Relaxed surfaces of Ti3MoC3 (Cmcm)

Miller indices refer to the conventional cell with roughly a = 8.7 Å, b = 8.5 Å, c = 4.3 Å. A slab's termination, or an adsorbate's site, needn't be the most stable one. Unless it was free, the lattice is the bulk crystal's, which may come from another functional.

A (010) slab (18 C, 6 Mo and 18 Ti atoms), relaxed in r2SCAN:
42
Lattice="4.3205 0 0 0 8.6499 0 0 0 25.3644" pbc="T T F"
C 1.08 0 7.347
C 3.24 2.289 7.304
C 3.24 6.361 7.304
Ti 1.08 2.094 7.444
Ti 1.08 6.556 7.444
Ti 3.24 0 7.465
Mo 3.24 4.325 7.835
Mo 1.08 4.325 9.41
Ti 1.08 0 9.5
C 1.08 2.14 9.501
C 1.08 6.509 9.501
C 3.24 0 9.572
Ti 3.24 2.049 9.56
Ti 3.24 6.601 9.56
C 3.24 2.161 11.617
Ti 1.08 2.26 11.605
C 1.08 4.325 11.583
Ti 1.08 6.39 11.605
C 3.24 6.489 11.617
Ti 3.24 4.325 11.672
Mo 3.24 0 11.808
Mo 1.08 0 13.557
C 1.08 2.161 13.748
Ti 1.08 4.325 13.692
C 1.08 6.489 13.748
Ti 3.24 2.26 13.759
C 3.24 4.325 13.782
Ti 3.24 6.39 13.759
C 1.08 0 15.793
Ti 1.08 2.049 15.805
Ti 1.08 6.601 15.805
Ti 3.24 0 15.864
C 3.24 2.14 15.864
C 3.24 6.509 15.864
Mo 3.24 4.325 15.955
Mo 1.08 4.325 17.53
Ti 1.08 0 17.9
Ti 3.24 2.094 17.92
Ti 3.24 6.556 17.92
C 3.24 0 18.017
C 1.08 2.289 18.06
C 1.08 6.361 18.06

A (001) slab (18 C, 6 Mo and 18 Ti atoms), relaxed in r2SCAN:
42
Lattice="6.0393 0 0 -0.1552 6.0373 0 0 0 25.5013" pbc="T T F"
C 3.735 0.78 7.233
C 0.684 3.754 7.233
C 0.751 0.77 7.335
Ti 5.306 2.211 7.436
Ti 5.205 5.34 7.413
Ti 2.074 5.361 7.436
Mo 2.207 2.265 7.593
Ti 0.721 0.74 9.521
Ti 3.807 0.683 9.541
C 5.23 2.265 9.51
Mo 3.592 3.685 9.485
Ti 0.585 3.823 9.541
C 5.115 5.249 9.506
C 2.13 5.287 9.51
C 0.781 0.802 11.678
C 3.757 0.759 11.658
Ti 5.316 2.213 11.673
Mo 2.32 2.38 11.731
C 0.662 3.775 11.658
Ti 5.179 5.314 11.665
Ti 2.075 5.371 11.673
Ti 0.705 0.723 13.836
Ti 3.809 0.666 13.829
C 5.222 2.263 13.844
Mo 3.564 3.657 13.77
Ti 0.568 3.825 13.829
C 5.103 5.236 13.824
C 2.128 5.279 13.844
C 0.769 0.789 15.996
C 3.754 0.751 15.991
Ti 5.299 2.214 15.96
Mo 2.293 2.352 16.016
C 0.654 3.772 15.991
Ti 5.163 5.297 15.98
Ti 2.077 5.354 15.96
Mo 3.677 3.773 17.908
Ti 0.679 0.697 18.088
Ti 3.81 0.676 18.065
Ti 0.578 3.827 18.065
C 5.133 5.267 18.166
C 5.2 2.283 18.269
C 2.149 5.257 18.269

A (100) slab (18 C, 6 Mo and 18 Ti atoms), relaxed in r2SCAN with the first 14 atoms held:
42
Lattice="4.3205 0 0 0 8.4305 0 0 0 25.6142" pbc="T T F"
Ti 3.24 3.137 11.675
Ti 1.08 5.293 11.675
C 3.24 1.053 11.778
C 1.08 3.162 11.776
C 3.24 5.269 11.776
C 1.08 7.377 11.778
Ti 1.08 1.078 11.879
Ti 3.24 7.353 11.879
Ti 3.24 1.011 13.939
C 1.08 1.117 13.939
Mo 1.08 3.329 13.939
Mo 3.24 5.101 13.939
C 3.24 7.313 13.939
Ti 1.08 7.419 13.939
Ti 1.08 1.043 7.423
C 3.24 1.043 7.379
C 1.08 7.387 7.379
Ti 3.24 7.387 7.423
C 1.08 3.138 7.456
C 3.24 5.293 7.456
Ti 3.24 3.131 7.561
Ti 1.08 5.299 7.561
Mo 3.24 0.858 9.618
C 3.24 3.093 9.607
Ti 1.08 3.197 9.622
Ti 3.24 5.233 9.622
C 1.08 5.337 9.607
Mo 1.08 7.573 9.618
Ti 1.08 1.096 15.988
Ti 3.24 7.335 15.988
C 3.24 1.048 16.105
C 1.08 3.169 16.135
C 3.24 5.262 16.135
C 1.08 7.382 16.105
Ti 3.24 3.171 16.175
Ti 1.08 5.259 16.175
Mo 3.24 0.921 18.081
Mo 1.08 7.509 18.081
Ti 1.08 3.219 18.21
Ti 3.24 5.212 18.21
C 3.24 3.051 18.349
C 1.08 5.379 18.349
